Relaxed structures from a DFT study of interstitial H in a stack of amorphous SiO2 between Pt(111) electrodes

They can include metastable forms and reference structures, such as a clean host or a free molecule. Learned potentials proposed many of the starting structures, and made any amorphous part.

A periodic cell (HO76Pt75Si38), relaxed in r2SCAN:
190
Lattice="10.0476 0 0 0.3865 10.0402 0 0.9044 -0.2155 30.2441" pbc="T T T"
Pt 0.32 5.529 0.04
Pt 4.206 1.449 0.097
Pt 6.832 2.184 0.072
Pt 9.516 2.81 0.088
Pt 5.721 6.805 0.122
Pt 1.166 8.18 0.053
Pt 3.827 8.81 0.076
Pt 6.56 9.54 0.083
Pt 8.924 0.12 0.166
Pt 1.536 0.766 0.167
Pt 2.333 3.411 0.221
Pt 7.604 4.832 0.164
Pt 8.467 7.499 0.168
Pt 5.801 0.994 2.329
Pt 8.523 1.741 2.296
Pt 10.052 6.982 2.307
Pt 2.727 7.663 2.313
Pt 3.08 0.319 2.427
Pt 1.15 2.346 2.446
Pt 3.867 3.017 2.397
Pt 6.505 3.702 2.373
Pt 9.257 4.377 2.427
Pt 1.938 5.03 2.364
Pt 4.61 5.685 2.367
Pt 5.416 8.377 2.366
Pt 8.13 9.043 2.422
Pt 0.777 9.667 2.444
Pt 7.3 6.355 2.452
Pt 7.378 0.583 4.572
Pt 5.406 2.576 4.592
Pt 8.116 3.233 4.637
Pt 3.489 4.591 4.631
Pt 1.547 6.6 4.567
Pt 4.249 7.273 4.632
Pt 6.956 7.926 4.645
Pt 9.664 8.551 4.646
Pt 5.048 9.954 4.604
Pt 10.06 1.214 4.681
Pt 2.684 1.887 4.694
Pt 0.778 3.915 4.655
Pt 6.192 5.25 4.723
Pt 8.882 5.903 4.691
Pt 2.308 9.283 4.679
Pt 6.951 2.155 6.829
Pt 6.576 9.5 6.834
Pt 8.889 0.112 6.875
Pt 4.241 1.469 6.869
Pt 9.666 2.82 6.885
Pt 2.306 3.464 6.89
Pt 5.008 4.157 6.919
Pt 10.453 5.495 6.892
Pt 3.131 6.148 6.878
Pt 8.473 7.453 6.936
Pt 1.147 8.143 6.888
Pt 3.873 8.843 6.852
Pt 7.728 4.832 7.018
Pt 5.794 6.825 6.972
Pt 1.541 0.785 7.099
Pt 5.845 1.078 9.081
Pt 8.464 1.659 9.124
Pt 1.987 5.083 9.108
Pt 2.687 7.677 9.127
Pt 5.402 8.308 9.108
Pt 8.067 9.052 9.136
Pt 3.017 0.294 9.247
Pt 1.101 2.249 9.242
Pt 3.84 3.007 9.158
Pt 6.493 3.672 9.224
Pt 9.124 4.372 9.183
Pt 9.994 6.972 9.247
Pt 0.695 9.626 9.322
Pt 4.585 5.635 9.463
Pt 7.289 6.384 9.476
H 10.242 8.368 10.345
O 10.419 3.633 10.705
O 4.907 9.641 10.744
Si 5.859 6.169 11.297
O 5.259 7.393 12.187
Si 5.079 9.015 12.237
Si 10.078 3.384 12.264
O 6.433 5.094 12.367
O 9.536 1.894 12.581
O 8.975 4.459 12.761
O 6.463 9.555 12.901
O 1.473 3.465 13.024
O 3.744 9.436 13.049
Si 7.544 4.709 13.479
Si 9.684 1.173 14.026
O 1.039 0.374 14.064
O 3.639 4.784 14.127
O 8.407 0.192 14.158
O 7.071 3.348 14.216
Si 2.055 4.305 14.247
Si 2.657 9.383 14.237
O 2.038 7.897 14.316
Si 7.232 9.805 14.305
O 1.018 5.518 14.443
O 7.658 5.91 14.552
O 6.043 0.992 14.986
O 9.707 2.347 15.179
Si 1.063 6.948 15.173
O 9.63 7.56 15.207
O 7.187 8.447 15.198
Si 6.442 2.483 15.439
Si 8.098 7.143 15.506
O 3.465 9.696 15.593
O 2.386 3.546 15.69
Si 3.895 4.243 15.679
O 5.104 3.238 15.924
O 7.556 2.308 16.605
Si 9.122 2.735 16.659
O 3.993 5.482 16.703
O 1.619 6.753 16.679
O 9.101 4.303 17.129
O 7.984 6.686 17.056
Si 3.579 9.494 17.177
Si 3.008 6.518 17.473
O 3.749 7.945 17.597
O 4.528 0.21 17.661
O 10.012 1.925 17.725
O 1.856 0.074 17.843
Si 8.097 5.336 17.934
O 6.603 4.704 18.056
Si 10.621 0.691 18.555
O 5.624 2.354 18.664
O 2.679 5.9 18.915
O 9.801 9.654 18.918
Si 5.026 0.909 19.008
Si 6.001 3.793 19.256
O 8.555 5.64 19.482
O 6.154 0.025 19.805
O 4.682 4.452 19.906
O 3.737 1.104 19.996
O 0.765 1.039 20.171
O 7.206 3.62 20.339
Si 3.387 5.348 20.257
Si 9.465 0.142 20.488
Si 8.249 4.764 20.847
O 8.237 1.138 20.884
O 2.294 4.466 21.059
O 3.868 6.62 21.113
Si 6.767 0.547 21.241
O 9.686 4.269 21.399
Si 4.041 0.723 21.536
O 9.882 8.976 21.57
O 4.459 9.154 21.604
O 5.522 1.396 21.851
Si 1.052 4.623 22.093
O 7.439 5.428 22.084
Si 4.304 7.689 22.23
O 7.486 9.533 22.421
O 3.021 1.28 22.629
O 1.086 6.155 22.666
O 5.739 7.269 22.81
Si 8.887 8.855 22.869
Si 7.066 6.478 23.253
O 8.411 7.387 23.337
O 3.12 7.757 23.343
O 1.283 3.659 23.384
Si 1.993 6.737 23.892
O 9.705 9.521 24.101
Si 3.283 1.325 24.218
O 3.511 2.887 24.626
O 2.762 5.467 24.568
O 4.454 0.274 24.663
Si 2.253 3.929 24.664
O 6.717 5.888 24.741
O 1.941 0.86 24.985
O 1.042 7.46 24.971
Si 10.142 8.692 25.44
O 4.948 7.674 25.579
Si 4.96 9.27 25.926
O 1.424 3.739 26.041
Si 5.907 6.432 26.055
O 8.758 8.257 26.105
Si 1.875 0.342 26.521
O 6.395 9.533 26.63
O 10.965 9.505 26.574
O 5.098 5.248 26.807
O 3.64 9.571 26.842
O 6.872 7.024 27.22
Si 7.561 8.502 27.157
O 1.764 1.587 27.537
Si 1.86 3.208 27.507
O 3.419 3.617 27.734
Si 4.551 4.683 28.235
O 8.215 9.038 28.499
O 10.941 3.818 28.652
Pt 5.861 3.931 30.012
Pt 3.942 5.956 30.067

A periodic cell (HO76Pt75Si38), relaxed in r2SCAN:
190
Lattice="10.0476 0 0 0.3865 10.0402 0 0.9044 -0.2155 30.2441" pbc="T T T"
Pt 0.315 5.53 0.03
Pt 1.163 8.18 0.049
Pt 4.205 1.448 0.091
Pt 6.83 2.183 0.074
Pt 9.514 2.809 0.093
Pt 5.721 6.806 0.126
Pt 3.825 8.808 0.071
Pt 6.557 9.543 0.087
Pt 8.921 0.121 0.167
Pt 1.533 0.765 0.167
Pt 2.331 3.407 0.224
Pt 7.601 4.83 0.161
Pt 8.462 7.502 0.167
Pt 5.803 0.995 2.333
Pt 8.522 1.737 2.301
Pt 10.051 6.982 2.295
Pt 2.728 7.664 2.307
Pt 3.082 0.319 2.419
Pt 3.87 3.014 2.396
Pt 6.507 3.705 2.373
Pt 9.257 4.376 2.422
Pt 1.937 5.027 2.357
Pt 4.607 5.683 2.368
Pt 5.415 8.376 2.371
Pt 8.127 9.042 2.428
Pt 0.776 9.666 2.443
Pt 1.151 2.344 2.453
Pt 7.297 6.359 2.452
Pt 1.55 6.601 4.55
Pt 7.379 0.58 4.586
Pt 5.409 2.577 4.59
Pt 8.119 3.233 4.635
Pt 3.488 4.59 4.63
Pt 4.249 7.273 4.634
Pt 9.666 8.551 4.647
Pt 5.051 9.954 4.599
Pt 10.062 1.21 4.682
Pt 2.69 1.882 4.692
Pt 0.78 3.914 4.658
Pt 6.191 5.252 4.723
Pt 8.879 5.907 4.669
Pt 6.956 7.931 4.662
Pt 2.312 9.281 4.678
Pt 6.949 2.158 6.827
Pt 8.888 0.101 6.891
Pt 4.245 1.467 6.868
Pt 9.664 2.81 6.882
Pt 2.308 3.456 6.887
Pt 5.005 4.159 6.917
Pt 10.456 5.483 6.857
Pt 3.128 6.151 6.877
Pt 8.468 7.458 6.933
Pt 1.161 8.144 6.875
Pt 3.885 8.847 6.855
Pt 6.588 9.498 6.864
Pt 7.733 4.836 7.01
Pt 5.789 6.822 6.976
Pt 1.547 0.778 7.098
Pt 5.831 1.079 9.082
Pt 8.455 1.683 9.112
Pt 1.989 5.089 9.105
Pt 10.013 6.973 9.148
Pt 2.667 7.679 9.14
Pt 5.401 8.304 9.113
Pt 1.109 2.261 9.234
Pt 3.833 3.014 9.156
Pt 6.488 3.671 9.218
Pt 9.122 4.373 9.178
Pt 8.062 9.039 9.225
Pt 3.002 0.282 9.254
Pt 0.691 9.634 9.323
Pt 4.586 5.637 9.467
Pt 7.292 6.378 9.471
H 9.453 9.209 10.345
O 10.422 3.642 10.701
O 4.897 9.638 10.747
Si 5.865 6.169 11.297
O 5.267 7.393 12.19
Si 5.081 9.013 12.239
Si 10.083 3.386 12.26
O 6.438 5.092 12.365
O 9.541 1.897 12.578
O 8.979 4.46 12.76
O 6.464 9.559 12.899
O 1.478 3.467 13.02
O 3.747 9.432 13.055
Si 7.548 4.708 13.477
Si 9.687 1.175 14.023
O 1.04 0.373 14.062
O 3.642 4.786 14.126
O 8.409 0.194 14.152
O 7.075 3.347 14.215
Si 2.058 4.306 14.245
Si 2.658 9.383 14.24
O 2.041 7.896 14.323
Si 7.234 9.806 14.303
O 1.02 5.517 14.442
O 7.661 5.91 14.551
O 6.045 0.992 14.986
O 9.709 2.348 15.177
Si 1.064 6.946 15.176
O 9.632 7.559 15.207
O 7.19 8.447 15.195
Si 6.445 2.483 15.438
Si 8.099 7.142 15.505
O 3.464 9.7 15.596
O 2.389 3.544 15.686
Si 3.897 4.243 15.678
O 5.107 3.239 15.922
O 7.558 2.308 16.604
Si 9.124 2.735 16.658
O 3.992 5.48 16.704
O 1.617 6.748 16.682
O 9.102 4.303 17.128
O 7.983 6.685 17.054
Si 3.578 9.493 17.18
Si 3.007 6.515 17.474
O 3.747 7.943 17.596
O 4.527 0.208 17.664
O 10.014 1.925 17.724
O 1.855 0.071 17.848
Si 8.097 5.335 17.933
O 6.603 4.703 18.056
Si 10.62 0.692 18.557
O 5.624 2.352 18.664
O 2.679 5.898 18.917
O 9.799 9.656 18.919
Si 5.026 0.908 19.011
Si 6.001 3.792 19.256
O 8.555 5.64 19.481
O 6.153 0.025 19.809
O 4.682 4.451 19.906
O 3.736 1.105 19.998
O 0.763 1.041 20.173
O 7.207 3.62 20.338
Si 3.387 5.346 20.258
Si 9.463 0.143 20.49
Si 8.249 4.764 20.846
O 8.235 1.139 20.887
O 2.294 4.464 21.061
O 3.868 6.618 21.115
Si 6.766 0.548 21.245
O 9.686 4.269 21.399
Si 4.04 0.722 21.538
O 9.88 8.977 21.572
O 4.457 9.153 21.604
O 5.52 1.396 21.854
Si 1.052 4.622 22.094
O 7.438 5.429 22.083
Si 4.302 7.688 22.231
O 7.485 9.534 22.425
O 3.019 1.279 22.631
O 1.085 6.154 22.667
O 5.739 7.27 22.81
Si 8.886 8.854 22.871
Si 7.065 6.477 23.252
O 8.411 7.387 23.338
O 3.119 7.755 23.344
O 1.281 3.658 23.385
Si 1.992 6.736 23.893
O 9.705 9.519 24.103
Si 3.281 1.323 24.22
O 3.508 2.885 24.627
O 2.761 5.466 24.569
O 4.452 0.272 24.665
Si 2.251 3.928 24.665
O 6.715 5.887 24.74
O 1.939 0.858 24.987
O 1.041 7.458 24.973
Si 10.141 8.689 25.442
O 4.945 7.672 25.579
Si 4.958 9.268 25.928
O 1.421 3.737 26.042
Si 5.904 6.43 26.054
O 8.757 8.255 26.107
Si 1.873 0.34 26.524
O 6.393 9.53 26.631
O 10.964 9.502 26.577
O 5.095 5.245 26.805
O 3.638 9.571 26.844
O 6.87 7.021 27.219
Si 7.558 8.498 27.159
O 1.759 1.586 27.539
Si 1.859 3.206 27.508
O 3.418 3.612 27.733
Si 4.548 4.681 28.234
O 8.212 9.031 28.502
O 10.943 3.818 28.655
Pt 5.857 3.931 30.011
Pt 3.94 5.955 30.064

A periodic cell (HO76Pt75Si38), relaxed in r2SCAN:
190
Lattice="10.0476 0 0 0.3865 10.0402 0 0.9044 -0.2155 30.2441" pbc="T T T"
Pt 0.31 5.528 0.031
Pt 4.199 1.445 0.09
Pt 6.828 2.182 0.069
Pt 9.511 2.807 0.095
Pt 5.717 6.806 0.124
Pt 1.159 8.179 0.054
Pt 3.818 8.807 0.076
Pt 6.553 9.541 0.081
Pt 8.918 0.121 0.169
Pt 1.529 0.764 0.171
Pt 2.328 3.403 0.221
Pt 7.597 4.83 0.163
Pt 8.462 7.502 0.168
Pt 5.793 0.994 2.321
Pt 8.517 1.74 2.303
Pt 1.933 5.023 2.349
Pt 10.046 6.981 2.3
Pt 2.723 7.662 2.312
Pt 3.075 0.316 2.429
Pt 3.864 3.012 2.393
Pt 6.502 3.701 2.373
Pt 9.253 4.377 2.426
Pt 4.602 5.681 2.367
Pt 5.41 8.374 2.37
Pt 8.122 9.04 2.424
Pt 1.144 2.344 2.456
Pt 7.291 6.354 2.452
Pt 0.771 9.666 2.45
Pt 1.543 6.596 4.547
Pt 7.372 0.584 4.567
Pt 5.404 2.575 4.592
Pt 8.115 3.233 4.641
Pt 3.482 4.587 4.631
Pt 4.242 7.271 4.636
Pt 5.047 9.952 4.601
Pt 10.054 1.208 4.697
Pt 2.683 1.88 4.69
Pt 0.775 3.913 4.658
Pt 6.184 5.248 4.724
Pt 8.873 5.905 4.678
Pt 6.951 7.925 4.651
Pt 9.659 8.553 4.653
Pt 2.303 9.278 4.691
Pt 6.954 2.147 6.831
Pt 6.58 9.498 6.837
Pt 8.893 0.102 6.896
Pt 4.237 1.462 6.867
Pt 9.664 2.811 6.894
Pt 2.301 3.45 6.889
Pt 5 4.153 6.918
Pt 10.453 5.485 6.862
Pt 3.12 6.152 6.878
Pt 8.459 7.448 6.926
Pt 1.149 8.147 6.893
Pt 3.875 8.845 6.861
Pt 7.726 4.827 7.014
Pt 5.782 6.821 6.974
Pt 1.535 0.772 7.111
Pt 5.844 1.065 9.079
Pt 8.463 1.65 9.135
Pt 1.982 5.088 9.103
Pt 2.658 7.68 9.144
Pt 5.401 8.305 9.11
Pt 3.016 0.291 9.249
Pt 1.108 2.256 9.239
Pt 3.839 3.01 9.155
Pt 6.492 3.665 9.217
Pt 9.123 4.37 9.179
Pt 10.002 7 9.164
Pt 8.096 9.039 9.154
Pt 0.686 9.621 9.393
Pt 4.589 5.636 9.458
Pt 7.302 6.392 9.465
O 10.422 3.643 10.702
O 4.912 9.641 10.745
H 10.579 9.467 10.915
Si 5.869 6.171 11.288
O 5.27 7.393 12.183
Si 5.087 9.013 12.237
Si 10.084 3.394 12.262
O 6.443 5.095 12.357
O 9.539 1.906 12.584
O 8.984 4.471 12.762
O 6.47 9.556 12.901
O 1.481 3.472 13.02
O 3.752 9.432 13.051
Si 7.55 4.717 13.475
Si 9.69 1.18 14.026
O 1.045 0.378 14.054
O 3.645 4.793 14.126
O 8.414 0.197 14.155
O 7.081 3.355 14.215
Si 2.061 4.311 14.244
Si 2.662 9.386 14.236
O 2.041 7.901 14.318
Si 7.238 9.811 14.304
O 1.022 5.521 14.443
O 7.658 5.919 14.548
O 6.049 0.999 14.981
O 9.716 2.349 15.184
Si 1.066 6.951 15.175
O 9.633 7.562 15.208
O 7.193 8.455 15.202
Si 6.449 2.49 15.435
Si 8.1 7.148 15.506
O 3.465 9.702 15.593
O 2.393 3.549 15.685
Si 3.901 4.249 15.676
O 5.111 3.245 15.92
O 7.561 2.311 16.603
Si 9.127 2.738 16.662
O 3.996 5.485 16.703
O 1.621 6.754 16.68
O 9.104 4.306 17.13
O 7.985 6.687 17.055
Si 3.579 9.498 17.178
Si 3.01 6.52 17.473
O 3.749 7.948 17.596
O 4.529 0.212 17.661
O 10.013 1.93 17.732
O 1.857 0.077 17.844
Si 8.099 5.338 17.934
O 6.604 4.705 18.055
Si 10.622 0.693 18.558
O 5.626 2.354 18.663
O 2.681 5.901 18.916
O 9.802 9.655 18.919
Si 5.027 0.91 19.009
Si 6.002 3.793 19.255
O 8.555 5.642 19.482
O 6.155 0.026 19.806
O 4.683 4.452 19.905
O 3.739 1.106 19.997
O 0.766 1.037 20.175
O 7.208 3.62 20.337
Si 3.388 5.347 20.257
Si 9.466 0.14 20.49
Si 8.249 4.764 20.846
O 8.238 1.137 20.887
O 2.294 4.464 21.057
O 3.869 6.617 21.115
Si 6.768 0.546 21.243
O 9.686 4.269 21.399
Si 4.042 0.722 21.536
O 9.882 8.973 21.57
O 4.458 9.152 21.602
O 5.523 1.394 21.852
Si 1.053 4.622 22.092
O 7.437 5.427 22.082
Si 4.303 7.688 22.23
O 7.486 9.53 22.42
O 3.021 1.278 22.63
O 1.087 6.154 22.665
O 5.74 7.27 22.81
Si 8.886 8.851 22.869
Si 7.065 6.476 23.252
O 8.411 7.384 23.338
O 3.12 7.756 23.343
O 1.284 3.658 23.383
Si 1.993 6.735 23.892
O 9.705 9.518 24.101
Si 3.283 1.322 24.219
O 3.51 2.884 24.627
O 2.763 5.465 24.567
O 4.453 0.271 24.665
Si 2.252 3.927 24.663
O 6.714 5.884 24.739
O 1.94 0.857 24.985
O 1.041 7.457 24.971
Si 10.141 8.688 25.439
O 4.945 7.67 25.579
Si 4.958 9.266 25.928
O 1.422 3.738 26.04
Si 5.903 6.428 26.054
O 8.756 8.253 26.103
Si 1.873 0.339 26.522
O 6.394 9.528 26.632
O 10.963 9.501 26.574
O 5.094 5.243 26.806
O 3.638 9.57 26.843
O 6.87 7.018 27.217
Si 7.559 8.495 27.157
O 1.757 1.585 27.536
Si 1.858 3.206 27.506
O 3.419 3.61 27.732
Si 4.547 4.68 28.235
O 8.215 9.025 28.5
O 10.944 3.818 28.653
Pt 5.855 3.931 30.013
Pt 3.936 5.954 30.064

A periodic cell (HO76Pt75Si38), relaxed in r2SCAN:
190
Lattice="10.0476 0 0 0.3865 10.0402 0 0.9044 -0.2155 30.2441" pbc="T T T"
Pt 0.309 5.527 0.033
Pt 1.157 8.178 0.041
Pt 4.197 1.447 0.093
Pt 6.823 2.178 0.072
Pt 9.506 2.809 0.086
Pt 5.712 6.8 0.121
Pt 3.818 8.805 0.064
Pt 6.549 9.536 0.084
Pt 8.916 0.119 0.154
Pt 1.527 0.765 0.159
Pt 2.327 3.408 0.222
Pt 7.595 4.827 0.163
Pt 8.453 7.496 0.164
Pt 5.788 0.996 2.332
Pt 8.511 1.74 2.293
Pt 10.046 6.979 2.291
Pt 2.722 7.66 2.302
Pt 3.071 0.316 2.414
Pt 1.139 2.345 2.444
Pt 3.853 3.011 2.405
Pt 6.493 3.702 2.373
Pt 9.248 4.377 2.423
Pt 1.932 5.026 2.363
Pt 4.601 5.68 2.369
Pt 5.408 8.374 2.36
Pt 8.117 9.046 2.413
Pt 0.767 9.667 2.425
Pt 7.29 6.356 2.451
Pt 7.363 0.583 4.573
Pt 5.395 2.581 4.594
Pt 8.107 3.233 4.635
Pt 3.484 4.594 4.641
Pt 1.543 6.598 4.555
Pt 4.241 7.274 4.631
Pt 6.942 7.929 4.647
Pt 9.652 8.545 4.619
Pt 5.033 9.954 4.593
Pt 10.048 1.211 4.666
Pt 2.674 1.884 4.697
Pt 0.773 3.912 4.653
Pt 6.184 5.255 4.725
Pt 8.87 5.901 4.678
Pt 2.297 9.282 4.658
Pt 8.861 0.104 6.847
Pt 6.939 2.155 6.826
Pt 1.139 8.144 6.843
Pt 3.859 8.849 6.845
Pt 6.548 9.497 6.837
Pt 4.239 1.485 6.876
Pt 9.653 2.81 6.879
Pt 2.306 3.475 6.903
Pt 5 4.161 6.933
Pt 10.45 5.479 6.866
Pt 3.115 6.153 6.891
Pt 8.448 7.454 6.913
Pt 7.726 4.836 7.015
Pt 5.768 6.818 6.986
Pt 1.543 0.803 7.072
Pt 5.841 1.062 9.08
Pt 8.452 1.636 9.122
Pt 1.918 5.121 9.127
Pt 2.626 7.721 9.126
Pt 5.382 8.312 9.117
Pt 3.003 0.297 9.233
Pt 1.078 2.242 9.228
Pt 3.826 2.961 9.194
Pt 6.514 3.663 9.205
Pt 9.13 4.375 9.178
Pt 9.979 7.03 9.16
Pt 8.083 9.036 9.152
Pt 0.654 9.625 9.218
Pt 4.602 5.672 9.49
Pt 7.301 6.396 9.471
H 3.454 4.463 10.151
O 10.4 3.605 10.706
O 4.914 9.641 10.753
Si 5.908 6.195 11.311
O 5.304 7.409 12.209
Si 5.1 9.029 12.248
Si 10.083 3.372 12.271
O 6.455 5.098 12.371
O 9.547 1.884 12.6
O 8.988 4.452 12.773
O 6.478 9.585 12.911
O 1.485 3.466 13.019
O 3.76 9.437 13.06
Si 7.557 4.703 13.488
Si 9.699 1.172 14.048
O 1.055 0.374 14.086
O 3.648 4.784 14.124
O 8.42 0.193 14.189
O 7.079 3.341 14.219
Si 2.063 4.303 14.246
Si 2.67 9.377 14.246
O 2.044 7.892 14.311
Si 7.243 9.81 14.321
O 1.026 5.514 14.446
O 7.669 5.9 14.566
O 6.053 0.99 15.013
O 9.723 2.353 15.194
Si 1.07 6.947 15.173
O 9.637 7.557 15.209
O 7.192 8.441 15.197
Si 6.453 2.485 15.45
Si 8.106 7.14 15.512
O 3.479 9.674 15.604
O 2.398 3.545 15.688
Si 3.904 4.247 15.677
O 5.115 3.245 15.928
O 7.568 2.319 16.616
Si 9.135 2.743 16.673
O 4 5.488 16.698
O 1.628 6.757 16.679
O 9.113 4.31 17.142
O 7.992 6.691 17.064
Si 3.585 9.488 17.19
Si 3.012 6.515 17.477
O 3.75 7.941 17.623
O 4.534 0.206 17.669
O 10.021 1.933 17.742
O 1.861 0.077 17.846
Si 8.104 5.341 17.943
O 6.609 4.707 18.06
Si 10.628 0.692 18.564
O 5.627 2.354 18.665
O 2.679 5.882 18.913
O 9.806 9.656 18.922
Si 5.032 0.909 19.013
Si 6.007 3.793 19.258
O 8.556 5.644 19.492
O 6.162 0.028 19.81
O 4.69 4.452 19.911
O 3.743 1.105 20.001
O 0.773 1.032 20.182
O 7.213 3.616 20.339
Si 3.39 5.343 20.258
Si 9.47 0.138 20.494
O 8.244 1.136 20.894
Si 8.253 4.76 20.852
O 2.3 4.46 21.064
O 3.865 6.622 21.108
Si 6.773 0.547 21.248
O 9.691 4.263 21.4
Si 4.046 0.721 21.54
O 9.882 8.968 21.572
O 4.464 9.152 21.607
O 5.527 1.395 21.857
Si 1.056 4.618 22.095
O 7.442 5.417 22.092
Si 4.305 7.685 22.229
O 7.488 9.528 22.425
O 3.023 1.278 22.63
O 1.088 6.15 22.667
O 5.739 7.259 22.808
Si 8.888 8.848 22.871
Si 7.066 6.471 23.256
O 8.411 7.381 23.34
O 3.121 7.752 23.342
O 1.285 3.654 23.385
Si 1.995 6.733 23.893
O 9.707 9.514 24.103
Si 3.283 1.321 24.219
O 3.511 2.882 24.629
O 2.764 5.463 24.569
O 4.453 0.269 24.662
Si 2.253 3.925 24.665
O 6.716 5.885 24.745
O 1.94 0.856 24.985
O 1.044 7.455 24.972
Si 10.143 8.685 25.442
O 4.946 7.67 25.58
Si 4.959 9.267 25.926
O 1.421 3.736 26.04
Si 5.905 6.43 26.059
O 8.759 8.251 26.107
Si 1.875 0.338 26.522
O 6.396 9.531 26.626
O 10.966 9.499 26.576
O 5.096 5.245 26.81
O 3.641 9.57 26.843
O 6.87 7.024 27.223
Si 7.561 8.501 27.157
O 1.759 1.584 27.537
Si 1.857 3.205 27.506
O 3.417 3.612 27.73
Si 4.545 4.679 28.236
O 8.212 9.044 28.498
O 10.94 3.818 28.65
Pt 5.855 3.928 30.011
Pt 3.933 5.951 30.065

A periodic cell (HO76Pt75Si38), relaxed in r2SCAN:
190
Lattice="10.0476 0 0 0.3865 10.0402 0 0.9044 -0.2155 30.2441" pbc="T T T"
Pt 0.313 5.531 0.04
Pt 4.199 1.454 0.095
Pt 6.826 2.187 0.073
Pt 9.51 2.812 0.088
Pt 5.716 6.808 0.121
Pt 1.158 8.181 0.051
Pt 3.819 8.811 0.07
Pt 6.553 9.542 0.083
Pt 8.915 0.123 0.161
Pt 1.527 0.769 0.164
Pt 2.328 3.412 0.225
Pt 7.599 4.833 0.166
Pt 8.459 7.499 0.168
Pt 5.799 1.001 2.328
Pt 8.517 1.744 2.296
Pt 10.048 6.984 2.305
Pt 2.722 7.664 2.312
Pt 3.077 0.32 2.419
Pt 1.144 2.349 2.448
Pt 3.858 3.015 2.404
Pt 6.499 3.707 2.376
Pt 9.251 4.381 2.428
Pt 1.932 5.034 2.366
Pt 4.604 5.688 2.365
Pt 5.409 8.382 2.361
Pt 8.122 9.047 2.418
Pt 0.773 9.67 2.435
Pt 7.292 6.36 2.452
Pt 7.372 0.584 4.578
Pt 5.403 2.58 4.593
Pt 8.111 3.233 4.641
Pt 3.487 4.595 4.629
Pt 1.546 6.602 4.571
Pt 4.244 7.28 4.634
Pt 6.947 7.931 4.643
Pt 9.658 8.547 4.628
Pt 5.044 9.959 4.597
Pt 10.056 1.213 4.67
Pt 2.678 1.885 4.697
Pt 0.776 3.917 4.657
Pt 6.186 5.255 4.722
Pt 8.873 5.905 4.686
Pt 2.307 9.284 4.674
Pt 6.941 2.151 6.836
Pt 6.561 9.494 6.837
Pt 8.877 0.109 6.85
Pt 4.247 1.471 6.867
Pt 9.658 2.811 6.883
Pt 2.314 3.482 6.893
Pt 5.011 4.166 6.919
Pt 10.452 5.478 6.887
Pt 3.126 6.152 6.891
Pt 8.476 7.454 6.926
Pt 1.148 8.136 6.871
Pt 3.856 8.834 6.867
Pt 7.73 4.832 7.019
Pt 5.792 6.828 6.969
Pt 1.561 0.808 7.08
Pt 5.848 1.062 9.089
Pt 8.464 1.64 9.127
Pt 2.01 5.047 9.133
Pt 5.404 8.307 9.109
Pt 3.021 0.306 9.243
Pt 1.11 2.271 9.23
Pt 3.857 3.005 9.158
Pt 6.5 3.659 9.222
Pt 9.114 4.357 9.185
Pt 9.959 7.02 9.214
Pt 2.682 7.717 9.182
Pt 8.099 9.041 9.151
Pt 0.673 9.65 9.21
Pt 4.622 5.634 9.461
Pt 7.303 6.39 9.471
H 1.508 6.649 10.043
O 10.403 3.622 10.708
O 4.932 9.66 10.747
Si 5.879 6.176 11.299
O 5.277 7.403 12.184
Si 5.095 9.025 12.238
Si 10.08 3.377 12.27
O 6.446 5.1 12.371
O 9.541 1.888 12.593
O 8.983 4.456 12.77
O 6.474 9.562 12.911
O 1.479 3.465 13.021
O 3.753 9.436 13.046
Si 7.551 4.709 13.486
Si 9.694 1.171 14.039
O 1.05 0.374 14.074
O 3.647 4.782 14.124
O 8.417 0.19 14.176
O 7.077 3.347 14.22
Si 2.061 4.304 14.245
Si 2.669 9.381 14.237
O 2.046 7.895 14.313
Si 7.241 9.806 14.317
O 1.026 5.517 14.442
O 7.666 5.907 14.562
O 6.051 0.991 14.998
O 9.718 2.348 15.189
Si 1.07 6.948 15.172
O 9.638 7.559 15.207
O 7.193 8.445 15.206
Si 6.45 2.485 15.445
Si 8.106 7.142 15.513
O 3.48 9.686 15.592
O 2.393 3.546 15.688
Si 3.901 4.244 15.677
O 5.11 3.24 15.926
O 7.563 2.313 16.611
Si 9.13 2.737 16.668
O 3.999 5.485 16.699
O 1.626 6.754 16.678
O 9.109 4.305 17.138
O 7.995 6.687 17.063
Si 3.585 9.492 17.178
Si 3.014 6.517 17.473
O 3.753 7.944 17.605
O 4.533 0.21 17.662
O 10.016 1.927 17.736
O 1.86 0.075 17.836
Si 8.104 5.338 17.941
O 6.608 4.706 18.059
Si 10.628 0.688 18.557
O 5.626 2.355 18.665
O 2.684 5.893 18.913
O 9.808 9.65 18.918
Si 5.03 0.909 19.009
Si 6.005 3.793 19.258
O 8.558 5.641 19.49
O 6.16 0.025 19.805
O 4.688 4.453 19.909
O 3.741 1.102 19.997
O 0.773 1.03 20.174
O 7.211 3.617 20.34
Si 3.391 5.347 20.257
Si 9.471 0.135 20.489
O 8.244 1.133 20.885
Si 8.252 4.76 20.852
O 2.297 4.465 21.059
O 3.868 6.622 21.11
Si 6.773 0.546 21.241
O 9.69 4.265 21.401
Si 4.047 0.722 21.537
O 9.885 8.969 21.57
O 4.464 9.153 21.607
O 5.528 1.395 21.851
Si 1.056 4.621 22.093
O 7.441 5.42 22.091
Si 4.306 7.687 22.23
O 7.488 9.529 22.419
O 3.025 1.283 22.628
O 1.088 6.153 22.666
O 5.74 7.262 22.809
Si 8.888 8.85 22.868
Si 7.067 6.473 23.256
O 8.412 7.384 23.338
O 3.122 7.755 23.343
O 1.287 3.657 23.383
Si 1.994 6.736 23.893
O 9.705 9.518 24.101
Si 3.283 1.324 24.217
O 3.511 2.885 24.629
O 2.763 5.466 24.57
O 4.453 0.272 24.66
Si 2.253 3.928 24.665
O 6.719 5.887 24.745
O 1.94 0.858 24.983
O 1.043 7.459 24.971
Si 10.142 8.69 25.439
O 4.947 7.672 25.579
Si 4.959 9.269 25.923
O 1.421 3.738 26.039
Si 5.907 6.433 26.058
O 8.759 8.255 26.106
Si 1.875 0.341 26.52
O 6.395 9.535 26.623
O 10.965 9.504 26.574
O 5.099 5.249 26.811
O 3.639 9.571 26.84
O 6.871 7.028 27.223
Si 7.56 8.505 27.156
O 1.763 1.587 27.536
Si 1.858 3.207 27.505
O 3.417 3.617 27.729
Si 4.545 4.683 28.236
O 8.21 9.051 28.496
O 10.942 3.819 28.652
Pt 5.856 3.934 30.011
Pt 3.936 5.956 30.067
